Relaxed structures: amorphous Al0.8B0.2O0.91N0.39 on GaN

The learned potential PET-MAD made the insulator by melting and quenching. DFT then relaxed each cell, the stacks only partly.

A periodic stack with two interfaces, and hydrogen caps where the channel is cut (Al48B12Ga120H18N146O60), relaxed in r2SCAN:
404
Lattice="9.5674 5.5237 0 -9.5674 5.5237 0 0 0 47.1863" pbc="T T T"
Ga 1.625 2.739 0.055
Ga -6.433 5.504 0.087
Ga -0.042 5.484 0.098
Ga 6.288 5.558 0.057
Ga -4.817 2.795 0.195
Ga -1.643 2.78 0.167
N 4.684 4.586 0.53
N 7.943 4.629 0.538
N -0.007 1.86 0.646
N -8.043 4.645 0.65
N -3.207 7.357 0.591
N 3.104 7.399 0.614
N -1.655 4.622 0.679
N 1.542 4.556 0.703
N -4.805 4.66 0.676
N -6.352 7.35 0.655
N -0.042 7.323 0.661
N 6.338 7.373 0.758
Ga -3.187 7.362 2.548
Ga -1.586 10.128 2.538
Ga 0.006 1.834 2.596
Ga -4.779 4.625 2.612
Ga -1.607 4.616 2.616
Ga 1.587 4.596 2.625
Ga 4.765 4.594 2.558
Ga -6.367 7.365 2.602
Ga -0.005 7.365 2.588
Ga 3.164 7.37 2.581
Ga 1.579 10.132 2.587
Ga 6.376 7.363 2.663
N 0 0 3.237
N -4.784 2.762 3.237
N -1.595 2.762 3.237
N 1.595 2.762 3.237
N 4.784 2.762 3.237
N -6.378 5.524 3.237
N -3.189 5.524 3.237
N 0 5.524 3.237
N 3.189 5.524 3.237
N 6.378 5.524 3.237
N -1.595 8.286 3.237
N 1.595 8.286 3.237
Ga 0 0 5.194
Ga -4.784 2.762 5.194
Ga -1.595 2.762 5.194
Ga 1.595 2.762 5.194
Ga 4.784 2.762 5.194
Ga -6.378 5.524 5.194
Ga -3.189 5.524 5.194
Ga 0 5.524 5.194
Ga 3.189 5.524 5.194
Ga 6.378 5.524 5.194
Ga -1.595 8.286 5.194
Ga 1.595 8.286 5.194
N -3.189 1.841 5.835
N 0 1.841 5.835
N 3.189 1.841 5.835
N -7.973 4.603 5.835
N -4.784 4.603 5.835
N -1.595 4.603 5.835
N 1.595 4.603 5.835
N 4.784 4.603 5.835
N 7.973 4.603 5.835
N -3.189 7.365 5.835
N 0 7.365 5.835
N 3.189 7.365 5.835
Ga -3.189 1.841 7.792
Ga 0 1.841 7.792
Ga 3.189 1.841 7.792
Ga -7.973 4.603 7.792
Ga -4.784 4.603 7.792
Ga -1.595 4.603 7.792
Ga 1.595 4.603 7.792
Ga 4.784 4.603 7.792
Ga 7.973 4.603 7.792
Ga -3.189 7.365 7.792
Ga 0 7.365 7.792
Ga 3.189 7.365 7.792
N 0 0 8.432
N -4.784 2.762 8.432
N -1.595 2.762 8.432
N 1.595 2.762 8.432
N 4.784 2.762 8.432
N -6.378 5.524 8.432
N -3.189 5.524 8.432
N 0 5.524 8.432
N 3.189 5.524 8.432
N 6.378 5.524 8.432
N -1.595 8.286 8.432
N 1.595 8.286 8.432
Ga 0 0 10.389
Ga -4.784 2.762 10.389
Ga -1.595 2.762 10.389
Ga 1.595 2.762 10.389
Ga 4.784 2.762 10.389
Ga -6.378 5.524 10.389
Ga -3.189 5.524 10.389
Ga 0 5.524 10.389
Ga 3.189 5.524 10.389
Ga 6.378 5.524 10.389
Ga -1.595 8.286 10.389
Ga 1.595 8.286 10.389
N -3.189 1.841 11.029
N 0 1.841 11.029
N 3.189 1.841 11.029
N -7.973 4.603 11.029
N -4.784 4.603 11.029
N -1.595 4.603 11.029
N 1.595 4.603 11.029
N 4.784 4.603 11.029
N 7.973 4.603 11.029
N -3.189 7.365 11.029
N 0 7.365 11.029
N 3.189 7.365 11.029
H -3.189 1.841 12.049
H 0 1.841 12.049
H 3.189 1.841 12.049
H -7.973 4.603 12.049
H -1.595 4.603 12.049
H 4.784 4.603 12.049
H -3.189 7.365 12.049
H 0 7.365 12.049
H 3.189 7.365 12.049
H -3.189 1.841 16.009
H 0 1.841 16.009
H 3.189 1.841 16.009
H -7.973 4.603 16.009
H -1.595 4.603 16.009
H 4.784 4.603 16.009
H -3.189 7.365 16.009
H 0 7.365 16.009
H 3.189 7.365 16.009
N -3.189 1.841 17.029
N 0 1.841 17.029
N 3.189 1.841 17.029
N -7.973 4.603 17.029
N -4.784 4.603 17.029
N -1.595 4.603 17.029
N 1.595 4.603 17.029
N 4.784 4.603 17.029
N 7.973 4.603 17.029
N -3.189 7.365 17.029
N 0 7.365 17.029
N 3.189 7.365 17.029
Ga 0 0 17.669
Ga -4.784 2.762 17.669
Ga -1.595 2.762 17.669
Ga 1.595 2.762 17.669
Ga 4.784 2.762 17.669
Ga -6.378 5.524 17.669
Ga -3.189 5.524 17.669
Ga 0 5.524 17.669
Ga 3.189 5.524 17.669
Ga 6.378 5.524 17.669
Ga -1.595 8.286 17.669
Ga 1.595 8.286 17.669
N 0 0 19.626
N -4.784 2.762 19.626
N -1.595 2.762 19.626
N 1.595 2.762 19.626
N 4.784 2.762 19.626
N -6.378 5.524 19.626
N -3.189 5.524 19.626
N 0 5.524 19.626
N 3.189 5.524 19.626
N 6.378 5.524 19.626
N -1.595 8.286 19.626
N 1.595 8.286 19.626
Ga -3.189 1.841 20.266
Ga 0 1.841 20.266
Ga 3.189 1.841 20.266
Ga -7.973 4.603 20.266
Ga -4.784 4.603 20.266
Ga -1.595 4.603 20.266
Ga 1.595 4.603 20.266
Ga 4.784 4.603 20.266
Ga 7.973 4.603 20.266
Ga -3.189 7.365 20.266
Ga 0 7.365 20.266
Ga 3.189 7.365 20.266
N -3.189 1.841 22.223
N 0 1.841 22.223
N 3.189 1.841 22.223
N -7.973 4.603 22.223
N -4.784 4.603 22.223
N -1.595 4.603 22.223
N 1.595 4.603 22.223
N 4.784 4.603 22.223
N 7.973 4.603 22.223
N -3.189 7.365 22.223
N 0 7.365 22.223
N 3.189 7.365 22.223
Ga 0 0 22.863
Ga -4.784 2.762 22.863
Ga -1.595 2.762 22.863
Ga 1.595 2.762 22.863
Ga 4.784 2.762 22.863
Ga -6.378 5.524 22.863
Ga -3.189 5.524 22.863
Ga 0 5.524 22.863
Ga 3.189 5.524 22.863
Ga 6.378 5.524 22.863
Ga -1.595 8.286 22.863
Ga 1.595 8.286 22.863
N 0 0 24.82
N -4.784 2.762 24.82
N -1.595 2.762 24.82
N 1.595 2.762 24.82
N 4.784 2.762 24.82
N -6.378 5.524 24.82
N -3.189 5.524 24.82
N 0 5.524 24.82
N 3.189 5.524 24.82
N 6.378 5.524 24.82
N -1.595 8.286 24.82
N 1.595 8.286 24.82
Ga -4.782 4.608 25.439
Ga 7.975 4.61 25.449
Ga -3.18 7.368 25.45
Ga 0.004 7.371 25.449
Ga -3.175 1.838 25.46
Ga -0.002 1.848 25.469
Ga -7.968 4.601 25.472
Ga -1.597 4.596 25.469
Ga 1.602 4.612 25.47
Ga 4.788 4.595 25.494
Ga -6.369 7.364 25.491
Ga 3.186 7.353 25.489
N -3.14 1.831 27.397
N 0.023 1.878 27.415
N 4.819 4.549 27.45
N -7.929 4.603 27.41
N -4.753 4.607 27.373
N -1.587 4.587 27.427
N 1.619 4.632 27.423
N 8.008 4.632 27.374
N -3.115 7.364 27.374
N 0.026 7.372 27.374
N 3.227 7.32 27.462
N -6.336 7.355 27.482
Ga 0.037 0.022 28.039
Ga -4.744 2.753 27.95
Ga -6.33 5.493 28.044
Ga -3.176 5.545 28.036
Ga 0.005 5.546 27.979
Ga -1.548 8.329 27.988
Ga -1.574 2.76 28.123
Ga 1.618 2.779 28.051
Ga 6.407 5.505 28.066
Ga -4.692 8.224 28.123
Ga 1.623 8.262 28.125
Ga 3.24 5.479 28.155
O -4.441 2.868 29.785
O -0.36 5.792 29.844
N 0.105 0.141 29.942
O -6.25 5.074 29.94
O -4.294 7.83 29.893
O -1.373 8.568 29.861
N 1.53 2.998 29.986
N -3.249 5.545 29.972
N 6.483 5.599 29.968
N 1.432 8.318 29.969
N -1.555 2.848 30.147
N 3.347 4.957 30.052
B 2.441 3.964 30.189
B -3.51 6.917 30.532
Al -0.05 7.441 30.489
Al 1.654 10.047 30.453
Al -3.182 1.877 30.586
Al 0.105 1.952 30.633
Al -4.68 4.434 30.622
Al -1.611 4.732 30.59
Al 8.072 4.757 30.585
Al 4.931 5.185 31.088
O -2.974 7.182 31.782
O 5.439 6.74 31.983
O -4.089 4.05 32.202
O 4.992 3.984 32.292
N -8.077 4.705 32.279
O -1.391 4.968 32.324
O -0.21 7.437 32.278
N 0.367 1.573 32.43
B -8.557 5.938 32.436
N -1.572 9.942 32.432
Al -3.076 8.768 32.566
Al 0.094 9.114 32.754
Al -2.695 4.124 33.214
Al -1.38 6.495 33.4
O -2.145 2.463 33.564
Al 5.898 7.01 33.664
Al -0.43 2.001 34.034
O -2.46 8.14 34.144
Al 7.9 4.726 34.437
O 6.114 5.417 34.464
O 0.029 9.268 34.487
N -2.55 5.266 34.619
O 0.729 2.992 34.819
O -0.219 6.372 34.829
O 4.874 7.758 34.823
O 2.352 8.995 34.768
O -0.819 0.63 35.102
B 1.173 9.388 35.234
Al -5.607 3.547 35.432
B -3.679 5.662 35.397
O -4.897 5.142 35.515
Al 4.775 5.174 35.595
O 3.017 5.625 35.641
Al 1.238 5.818 35.644
Al -2.934 8.395 35.829
O 4.952 3.441 36.092
Al -1.348 5.576 36.12
O -1.849 9.703 36.25
O -3.215 6.712 36.313
Al 0.914 3.021 36.511
O 1.015 9.948 36.503
O 0.195 4.677 36.625
Al 9.041 5.437 36.86
O 1.463 7.014 36.955
O 0.502 1.446 37.207
O 4.974 6.02 37.181
Al 3.262 6.839 37.201
O 3.496 8.618 37.184
O -2.524 4.667 37.455
Al 4.291 2.856 37.683
O -1.323 6.89 37.748
N 2.429 3.045 37.816
Al 2.109 9.525 37.869
B -2.153 3.527 38.009
B 4.592 5.306 38.335
Al -2.952 6.284 38.268
Al 0.328 7.064 38.272
O -4.66 6.866 38.363
Al 1.696 1.427 38.505
N -1.723 2.438 38.472
O -6.877 5.504 38.557
O 5.061 4.102 38.691
N -0.504 10.748 38.804
N 3.35 5.875 38.864
O 0.855 8.675 38.896
Al 2.109 4.432 38.984
N 0.628 5.465 39.204
Al -0.829 1.35 39.563
B -0.035 9.685 39.593
Al -5.287 5.699 39.673
O -3.224 5.804 40.007
O 0.901 1.977 40.065
B -0.052 5.716 40.292
N -5.578 4.22 40.738
Al 3.289 5.826 40.742
O 2.599 4.139 40.767
O -6.164 6.797 40.836
O -1.768 1.566 41.038
N -0.239 9.372 40.984
Al 2.207 2.461 41.275
N -0.659 6.258 41.325
O 4.8 6.585 41.296
O 2.351 7.154 41.508
Al -2.462 5.856 41.612
Al 3.904 8.216 41.627
Al 6.46 6.083 41.798
Al -6.388 5.34 41.947
O 6.643 4.417 41.969
Al -1.735 8.724 42.059
B 0.509 9.498 42.207
Al -1.776 2.759 42.345
Al 0.734 7.008 42.354
O -2.344 4.41 42.655
N -7.961 4.747 42.695
O -2.777 7.274 42.658
O 2.171 2.08 43.037
N -0.206 8.477 43.154
O -5.183 3.001 43.313
O -5.323 5.86 43.321
N 6.773 7.107 43.301
O -0.382 3.102 43.384
O 1.124 5.758 43.464
Al 0.793 2.126 44.224
Al -4.826 4.512 44.439
Al -6.174 7.102 44.419
Al 5.336 7.384 44.387
Al -1.541 4.34 44.505
Al -8.203 4.739 44.525
Al -3.061 7.165 44.46
B -0.323 8.374 44.651
Al -1.787 1.101 44.755
B 1.234 5.531 44.769
N -0.008 0.533 45.013
N -3.124 5.349 45.097
O -4.688 7.792 45.181
N -1.609 8.039 45.207
O -6.568 5.411 45.332
O 2.03 2.526 45.417
O -0.013 5.099 45.392
O 2.401 5.69 45.444
N 0.891 8.727 45.368
O -1.698 2.795 45.498
O 6.186 6.052 45.452
O -4.695 3.056 45.582
Ga -0.023 0.061 47.04
Ga -3.208 5.505 47.059
Ga -4.784 8.238 47.099
Ga -1.601 8.259 47.071
Ga 1.46 8.323 47.099
Ga 3.037 5.55 47.177

A periodic stack with two interfaces, and hydrogen caps where the channel is cut (Al48B12Ga120H18N146O60), relaxed in r2SCAN:
404
Lattice="9.5674 5.5237 0 -9.5674 5.5237 0 0 0 47.4801" pbc="T T T"
Ga -3.255 5.528 0.016
Ga 3.181 5.468 0.096
Ga -0.078 5.657 0.1
Ga -4.783 8.282 0.078
Ga -0.007 11.012 0.188
N 3.14 1.843 0.639
N -3.212 1.875 0.622
N -0.054 1.882 0.622
N -4.852 4.593 0.577
N 1.524 4.595 0.589
N 4.831 4.617 0.593
N 3.179 7.316 0.64
N -3.204 7.357 0.639
N -1.616 10.02 0.555
N 1.627 10.09 0.638
N -1.65 4.643 0.714
N 0.114 7.454 0.811
Ga -1.615 10.1 2.538
Ga -3.196 1.845 2.559
Ga -0.012 1.86 2.593
Ga -4.796 4.598 2.556
Ga -1.606 4.604 2.621
Ga 1.579 4.602 2.585
Ga 4.805 4.612 2.569
Ga -6.388 7.356 2.59
Ga -3.181 7.364 2.593
Ga 3.181 7.369 2.582
Ga 1.611 10.107 2.583
Ga 0.016 7.389 2.664
N 0 0 3.237
N -4.784 2.762 3.237
N -1.595 2.762 3.237
N 1.595 2.762 3.237
N 4.784 2.762 3.237
N -6.378 5.524 3.237
N -3.189 5.524 3.237
N 0 5.524 3.237
N 3.189 5.524 3.237
N 6.378 5.524 3.237
N -1.595 8.286 3.237
N 1.595 8.286 3.237
Ga 0 0 5.194
Ga -4.784 2.762 5.194
Ga -1.595 2.762 5.194
Ga 1.595 2.762 5.194
Ga 4.784 2.762 5.194
Ga -6.378 5.524 5.194
Ga -3.189 5.524 5.194
Ga 0 5.524 5.194
Ga 3.189 5.524 5.194
Ga 6.378 5.524 5.194
Ga -1.595 8.286 5.194
Ga 1.595 8.286 5.194
N -3.189 1.841 5.835
N 0 1.841 5.835
N 3.189 1.841 5.835
N -7.973 4.603 5.835
N -4.784 4.603 5.835
N -1.595 4.603 5.835
N 1.595 4.603 5.835
N 4.784 4.603 5.835
N 7.973 4.603 5.835
N -3.189 7.365 5.835
N 0 7.365 5.835
N 3.189 7.365 5.835
Ga -3.189 1.841 7.792
Ga 0 1.841 7.792
Ga 3.189 1.841 7.792
Ga -7.973 4.603 7.792
Ga -4.784 4.603 7.792
Ga -1.595 4.603 7.792
Ga 1.595 4.603 7.792
Ga 4.784 4.603 7.792
Ga 7.973 4.603 7.792
Ga -3.189 7.365 7.792
Ga 0 7.365 7.792
Ga 3.189 7.365 7.792
N 0 0 8.432
N -4.784 2.762 8.432
N -1.595 2.762 8.432
N 1.595 2.762 8.432
N 4.784 2.762 8.432
N -6.378 5.524 8.432
N -3.189 5.524 8.432
N 0 5.524 8.432
N 3.189 5.524 8.432
N 6.378 5.524 8.432
N -1.595 8.286 8.432
N 1.595 8.286 8.432
Ga 0 0 10.389
Ga -4.784 2.762 10.389
Ga -1.595 2.762 10.389
Ga 1.595 2.762 10.389
Ga 4.784 2.762 10.389
Ga -6.378 5.524 10.389
Ga -3.189 5.524 10.389
Ga 0 5.524 10.389
Ga 3.189 5.524 10.389
Ga 6.378 5.524 10.389
Ga -1.595 8.286 10.389
Ga 1.595 8.286 10.389
N -3.189 1.841 11.029
N 0 1.841 11.029
N 3.189 1.841 11.029
N -7.973 4.603 11.029
N -4.784 4.603 11.029
N -1.595 4.603 11.029
N 1.595 4.603 11.029
N 4.784 4.603 11.029
N 7.973 4.603 11.029
N -3.189 7.365 11.029
N 0 7.365 11.029
N 3.189 7.365 11.029
H -3.189 1.841 12.049
H 0 1.841 12.049
H 3.189 1.841 12.049
H -7.973 4.603 12.049
H -1.595 4.603 12.049
H 4.784 4.603 12.049
H -3.189 7.365 12.049
H 0 7.365 12.049
H 3.189 7.365 12.049
H -3.189 1.841 16.009
H 0 1.841 16.009
H 3.189 1.841 16.009
H -7.973 4.603 16.009
H -1.595 4.603 16.009
H 4.784 4.603 16.009
H -3.189 7.365 16.009
H 0 7.365 16.009
H 3.189 7.365 16.009
N -3.189 1.841 17.029
N 0 1.841 17.029
N 3.189 1.841 17.029
N -7.973 4.603 17.029
N -4.784 4.603 17.029
N -1.595 4.603 17.029
N 1.595 4.603 17.029
N 4.784 4.603 17.029
N 7.973 4.603 17.029
N -3.189 7.365 17.029
N 0 7.365 17.029
N 3.189 7.365 17.029
Ga 0 0 17.669
Ga -4.784 2.762 17.669
Ga -1.595 2.762 17.669
Ga 1.595 2.762 17.669
Ga 4.784 2.762 17.669
Ga -6.378 5.524 17.669
Ga -3.189 5.524 17.669
Ga 0 5.524 17.669
Ga 3.189 5.524 17.669
Ga 6.378 5.524 17.669
Ga -1.595 8.286 17.669
Ga 1.595 8.286 17.669
N 0 0 19.626
N -4.784 2.762 19.626
N -1.595 2.762 19.626
N 1.595 2.762 19.626
N 4.784 2.762 19.626
N -6.378 5.524 19.626
N -3.189 5.524 19.626
N 0 5.524 19.626
N 3.189 5.524 19.626
N 6.378 5.524 19.626
N -1.595 8.286 19.626
N 1.595 8.286 19.626
Ga -3.189 1.841 20.266
Ga 0 1.841 20.266
Ga 3.189 1.841 20.266
Ga -7.973 4.603 20.266
Ga -4.784 4.603 20.266
Ga -1.595 4.603 20.266
Ga 1.595 4.603 20.266
Ga 4.784 4.603 20.266
Ga 7.973 4.603 20.266
Ga -3.189 7.365 20.266
Ga 0 7.365 20.266
Ga 3.189 7.365 20.266
N -3.189 1.841 22.223
N 0 1.841 22.223
N 3.189 1.841 22.223
N -7.973 4.603 22.223
N -4.784 4.603 22.223
N -1.595 4.603 22.223
N 1.595 4.603 22.223
N 4.784 4.603 22.223
N 7.973 4.603 22.223
N -3.189 7.365 22.223
N 0 7.365 22.223
N 3.189 7.365 22.223
Ga 0 0 22.863
Ga -4.784 2.762 22.863
Ga -1.595 2.762 22.863
Ga 1.595 2.762 22.863
Ga 4.784 2.762 22.863
Ga -6.378 5.524 22.863
Ga -3.189 5.524 22.863
Ga 0 5.524 22.863
Ga 3.189 5.524 22.863
Ga 6.378 5.524 22.863
Ga -1.595 8.286 22.863
Ga 1.595 8.286 22.863
N 0 0 24.82
N -4.784 2.762 24.82
N -1.595 2.762 24.82
N 1.595 2.762 24.82
N 4.784 2.762 24.82
N -6.378 5.524 24.82
N -3.189 5.524 24.82
N 0 5.524 24.82
N 3.189 5.524 24.82
N 6.378 5.524 24.82
N -1.595 8.286 24.82
N 1.595 8.286 24.82
Ga -0.001 1.851 25.447
Ga 7.971 4.611 25.426
Ga -0.006 7.369 25.435
Ga -3.184 1.859 25.505
Ga -4.782 4.601 25.49
Ga -1.592 4.601 25.453
Ga 1.6 4.594 25.475
Ga 4.794 4.587 25.47
Ga -6.368 7.36 25.471
Ga -3.203 7.365 25.458
Ga 3.201 7.367 25.479
Ga 1.592 10.127 25.464
N 0.02 1.861 27.366
N -4.773 4.6 27.45
N -1.542 4.615 27.384
N 4.826 4.568 27.414
N 7.973 4.634 27.353
N -6.353 7.32 27.404
N -3.206 7.367 27.383
N -0.026 7.384 27.395
N 1.568 10.093 27.436
N -3.156 1.902 27.504
N 1.624 4.581 27.467
N 3.211 7.362 27.459
Ga -1.642 8.327 27.948
Ga -0.014 0.036 27.986
Ga -3.139 5.53 28.048
Ga 0.03 5.544 27.993
Ga 3.238 5.49 28.028
Ga 6.403 5.544 28.015
Ga 1.571 8.241 28.003
Ga 1.632 2.697 28.064
Ga -1.497 2.813 28.118
Ga -6.395 5.493 28.078
Ga -4.772 2.804 28.195
Ga -4.797 8.236 28.165
O -0.44 0.268 29.77
O 1.706 2.198 29.827
O -1.962 8.608 29.776
O -0.937 3.159 29.908
O -6.578 5.16 29.909
O 3.599 5.401 29.851
N -2.87 5.583 29.906
O 6.429 5.663 29.914
O 0.087 5.885 29.883
O 1.503 7.955 29.961
N -4.86 8.008 30.091
N 4.655 8.321 30.203
Al -3.127 7.386 30.49
Al 7.911 4.729 30.596
Al 4.94 6.452 30.575
B 0.548 7.048 30.582
Al 0.177 1.742 30.706
Al 2.858 9.053 30.744
Al -1.193 4.788 30.804
Al 4.014 3.975 30.965
Al -3.958 4.41 30.959
Al -6.572 6.782 31.055
O 0.063 7.191 31.788
O 1.402 0.857 31.862
O 4.78 5.333 31.94
O 2.944 3.068 32.029
N -5.066 5.512 32.126
O -0.928 1.563 32.2
N -2.524 4.388 32.195
O -2.596 7.319 32.179
N -1.005 9.856 32.2
O 0.129 4.075 32.275
N 2.817 9.137 32.537
Al 0.098 0.071 32.834
Al -1.363 3.137 32.824
Al -1.032 8.192 32.864
B -5.725 4.505 33.019
Al -3.421 5.954 32.974
Al 1.726 3.801 33.065
O 2.611 5.3 33.679
Al 4.492 5.387 33.67
O 5.358 6.884 34.215
O 0.595 7.837 34.227
Al 1.963 9.084 34.171
O 5.065 3.97 34.34
O -1.642 2.936 34.545
O 1.109 2.85 34.506
N -5.411 4.35 34.491
N -8.624 5.146 34.495
O -1.776 8.213 34.545
O -3.803 6.679 34.56
Al 1.665 6.422 34.689
Al -3.447 8.414 35.068
Al 1.533 1.243 35.227
Al -2.654 1.539 35.227
O 2.818 7.673 35.237
Al 4.505 8.184 35.189
Al -0.227 3.738 35.366
Al -5.036 5.857 35.447
N 0.347 5.56 35.576
O 7.99 5.846 35.678
O -6.384 6.951 35.735
Al -0.676 7.397 35.664
Al -0.14 10.52 36.106
N -3.748 2.329 36.573
O -1.793 6.305 36.652
O -3.592 8.603 36.859
O -0.396 8.848 36.868
N 0.989 0.847 36.981
N -0.748 3.469 37.105
O 5.408 5.419 37.152
O -4.764 5.939 37.203
Al -0.381 5.282 37.302
Al -6.605 6.539 37.542
B 5.299 6.758 37.497
B 5.463 4.112 37.674
Al -2.54 3.228 37.785
Al -3.133 6.454 37.792
Al -0.238 1.875 37.969
O 4.665 7.225 38.594
Al -1.172 8.842 38.568
O -1.957 1.865 38.694
O -2.915 4.754 38.666
O 0.229 5.846 38.755
O 4.965 3.702 38.871
O 7.774 4.824 38.968
O -2.179 7.396 38.953
N -6.419 6.83 39.299
O 0.224 1.247 39.56
Al -0.764 6.638 39.884
O -0.077 8.316 39.94
Al 8.104 6.19 39.981
B 4.557 3.854 40.213
Al 4.235 6.763 40.163
B -5.374 6.878 40.276
Al -3.14 4.784 40.449
Al -7.864 6.485 40.381
O -4.827 5.514 40.707
N 4.194 5.119 40.766
O -7.526 4.802 40.896
O -3.499 3.167 41.036
O 3.326 7.968 41.05
N -5.034 8.089 40.997
N -1.703 5.674 41.141
Al 0.628 9.253 41.247
Al -5.914 4.218 41.396
O -0.507 10.563 41.543
N -1.871 1.382 41.663
B 1.375 3.23 41.84
N 1.324 4.521 41.815
O 1.514 1.92 41.862
B -2.77 2.441 42.039
Al 3.04 4.968 42.208
B -0.874 0.598 42.34
B -1.267 5.818 42.395
B 2.617 7.855 42.449
O 1.228 8.067 42.384
B 4.347 2.532 42.507
O 3.057 6.629 43.133
O -4.934 6.851 43.149
O 3.3 9.137 43.055
N 3.769 3.631 43.214
O -3.047 2.791 43.303
O -0.272 0.695 43.614
N -0.941 6.057 43.651
Al -0.137 7.524 44.723
Al -6.441 3.774 44.838
Al -4.938 6.516 44.847
O -1.063 9.011 44.77
Al 1.337 0.975 44.857
Al -3.2 2.251 44.936
Al 3.272 3.562 44.923
Al 8.353 5.206 44.891
Al 3.178 6.805 44.938
Al -1.846 5.284 45.08
N -6.55 5.573 45.329
N 1.736 7.983 45.386
O 1.75 2.628 45.472
O -3.55 5.67 45.547
N 6.875 6.083 45.499
N 4.521 8.086 45.466
O -1.987 3.497 45.669
O 3.152 5.2 45.662
O -5.043 8.089 45.718
O 0.219 0.141 45.875
N -0.944 6.529 46.137
Ga 6.453 5.583 47.271
Ga -6.442 5.54 47.379
Ga -1.505 8.055 47.396
Ga 1.608 8.239 47.368
Ga 4.73 8.246 47.401
Ga 1.547 2.751 47.454
Ga -1.653 2.852 47.463
